Relaxed surfaces of Ac2Pd6Si (P-3m1)

Miller indices refer to the conventional cell with roughly a = 5.9 Å, c = 5.8 Å. A slab's termination, or an adsorbate's site, needn't be the most stable one. Unless it was free, the lattice is the bulk crystal's, which may come from another functional.

A (0001) slab (6 Ac, 18 Pd and 3 Si atoms), relaxed in r2SCAN:
27
Lattice="5.9066 0 0 -2.9533 5.1153 0 0 0 31.0877" pbc="T T F"
Pd 1.516 0.875 8.004
Pd 4.391 0.875 8.004
Pd 2.953 3.365 8.004
Ac 0 3.41 8.516
Si 0 0 9.64
Ac 2.953 1.705 10.856
Pd 0 1.706 11.415
Pd -1.476 4.262 11.415
Pd 1.476 4.262 11.415
Pd 1.482 0.856 13.789
Pd 4.425 0.856 13.789
Pd 2.953 3.404 13.789
Ac 0 3.41 14.363
Si 0 0 15.544
Ac 2.953 1.705 16.725
Pd 0 1.711 17.299
Pd -1.471 4.26 17.299
Pd 1.471 4.26 17.299
Pd 1.478 0.853 19.672
Pd 4.429 0.853 19.672
Pd 2.953 3.409 19.672
Ac 0 3.41 20.232
Si 0 0 21.447
Ac 2.953 1.705 22.571
Pd 0 1.75 23.084
Pd -1.438 4.24 23.084
Pd 1.438 4.24 23.084

A (10-10) slab (6 Ac, 18 Pd and 3 Si atoms), relaxed in r2SCAN:
27
Lattice="5.8767 0 0 0 5.9066 0 0 0 29.4524" pbc="T T F"
Ac 1.126 0 7.893
Pd 1.916 2.953 8.205
Pd 4.21 1.501 8.727
Pd 4.21 4.406 8.727
Si 0.017 2.953 9.586
Pd 1.78 1.399 10.496
Pd 1.78 4.508 10.496
Ac 4.688 0 11.278
Pd 4.119 2.953 11.361
Pd 1.772 0 13.044
Ac 1.143 2.953 13.009
Pd 4.117 1.48 13.879
Pd 4.117 4.426 13.879
Si 0 0 14.726
Pd 1.76 1.48 15.573
Pd 1.76 4.426 15.573
Pd 4.105 0 16.409
Ac 4.734 2.953 16.443
Pd 1.758 2.953 18.092
Ac 1.189 0 18.175
Pd 4.097 1.399 18.956
Pd 4.097 4.508 18.956
Si 5.86 2.953 19.867
Pd 1.667 1.501 20.725
Pd 1.667 4.406 20.725
Pd 3.961 2.953 21.248
Ac 4.751 0 21.559

A (01-12) slab (8 Ac, 24 Pd and 4 Si atoms), relaxed in r2SCAN:
36
Lattice="5.9066 0 0 0 11.7983 0 0 0 25.6562" pbc="T T F"
Pd 1.572 1.447 8.154
Pd 4.335 1.447 8.154
Ac 0 6.586 8.534
Si 0 2.873 9.13
Pd 2.953 6.633 9.23
Pd 2.953 10.93 9.182
Ac 0 11.225 9.677
Pd 1.44 4.514 10.089
Pd 4.467 4.514 10.089
Pd 1.473 8.685 10.408
Pd 4.434 8.685 10.408
Ac 2.953 2.039 10.851
Pd 0 2.29 11.491
Si 2.953 10.324 11.511
Pd 0 6.447 11.711
Ac 2.953 6.777 12.279
Pd 1.47 0.091 12.662
Pd 4.437 0.091 12.662
Pd 1.484 4.256 12.994
Pd 4.423 4.256 12.994
Ac 0 9.368 13.377
Pd 2.953 9.697 13.945
Si 0 5.82 14.145
Pd 2.953 2.056 14.166
Ac 0 2.307 14.805
Pd 1.481 7.459 15.248
Pd 4.426 7.459 15.248
Pd 1.514 11.63 15.567
Pd 4.393 11.63 15.567
Ac 2.953 4.919 15.979
Pd 0 9.511 16.426
Si 2.953 1.473 16.526
Pd 0 5.214 16.474
Ac 2.953 9.559 17.122
Pd 1.382 2.899 17.502
Pd 4.525 2.899 17.502

A (0001) slab with CO added as an adsorbate (4 Ac, 1 C, 1 O, 12 Pd and 2 Si atoms), relaxed in RPBE with the first 12 atoms held:
20
Lattice="6.0172 0 0 -3.0086 5.2111 0 0 0 25.2615" pbc="T T F"
Pd 1.548 0.894 6.75
Pd 4.469 0.894 6.75
Pd 3.009 3.424 6.75
Ac 0 3.474 7.303
Si 0 0 8.403
Ac 3.009 1.737 9.569
Pd 0 1.761 10.162
Pd -1.484 4.331 10.162
Pd 1.484 4.331 10.162
Pd 1.525 0.88 12.599
Pd 4.493 0.88 12.599
Pd 3.009 3.45 12.599
Ac -0.014 3.482 13.21
Si -2.979 5.194 14.418
Ac 2.936 1.779 15.43
Pd -0.103 1.863 16.026
Pd 1.344 4.368 16.026
Pd -1.684 4.446 16.4
C -1.327 4.24 18.314
O -1.145 4.135 19.45

A (0001) slab with CO added as an adsorbate (4 Ac, 1 C, 1 O, 12 Pd and 2 Si atoms), relaxed in RPBE with the first 12 atoms held:
20
Lattice="6.0172 0 0 -3.0086 5.2111 0 0 0 25.2615" pbc="T T F"
Pd 1.548 0.894 6.75
Pd 4.469 0.894 6.75
Pd 3.009 3.424 6.75
Ac 0 3.474 7.303
Si 0 0 8.403
Ac 3.009 1.737 9.569
Pd 0 1.761 10.162
Pd -1.484 4.331 10.162
Pd 1.484 4.331 10.162
Pd 1.525 0.88 12.599
Pd 4.493 0.88 12.599
Pd 3.009 3.45 12.599
Ac 0.008 3.469 13.172
Si 5.984 0.019 14.432
Ac 3.105 1.681 15.421
Pd -1.443 4.307 16.04
Pd 0.144 1.789 16.21
Pd 1.531 4.192 16.21
C 0.72 3.058 17.79
O 0.561 3.15 18.948

A (0001) slab with CO added as an adsorbate (4 Ac, 1 C, 1 O, 12 Pd and 2 Si atoms), relaxed in RPBE with the first 12 atoms held:
20
Lattice="6.0172 0 0 -3.0086 5.2111 0 0 0 25.2615" pbc="T T F"
Pd 1.548 0.894 6.75
Pd 4.469 0.894 6.75
Pd 3.009 3.424 6.75
Ac 0 3.474 7.303
Si 0 0 8.403
Ac 3.009 1.737 9.569
Pd 0 1.761 10.162
Pd -1.484 4.331 10.162
Pd 1.484 4.331 10.162
Pd 1.525 0.88 12.599
Pd 4.493 0.88 12.599
Pd 3.009 3.45 12.599
Ac 0 3.474 13.178
Si 0.001 -0.001 14.425
Ac 3.01 1.736 15.39
Pd 0.002 1.819 16.184
Pd -1.431 4.3 16.184
Pd 1.433 4.299 16.184
C 0.004 3.471 17.586
O 0.001 3.473 18.769

A (0001) slab (4 Ac, 12 Pd and 2 Si atoms), relaxed in RPBE with the first 12 atoms held:
18
Lattice="6.0172 0 0 -3.0086 5.2111 0 0 0 25.2615" pbc="T T F"
Pd 1.548 0.894 6.75
Pd 4.469 0.894 6.75
Pd 3.009 3.424 6.75
Ac 0 3.474 7.303
Si 0 0 8.403
Ac 3.009 1.737 9.569
Pd 0 1.761 10.162
Pd -1.484 4.331 10.162
Pd 1.484 4.331 10.162
Pd 1.525 0.88 12.599
Pd 4.493 0.88 12.599
Pd 3.009 3.45 12.599
Ac -0.001 3.475 13.205
Si 6.01 0.004 14.363
Ac 3.006 1.739 15.447
Pd -0.002 1.789 16.021
Pd -1.471 4.323 16.018
Pd 1.458 4.319 16.021
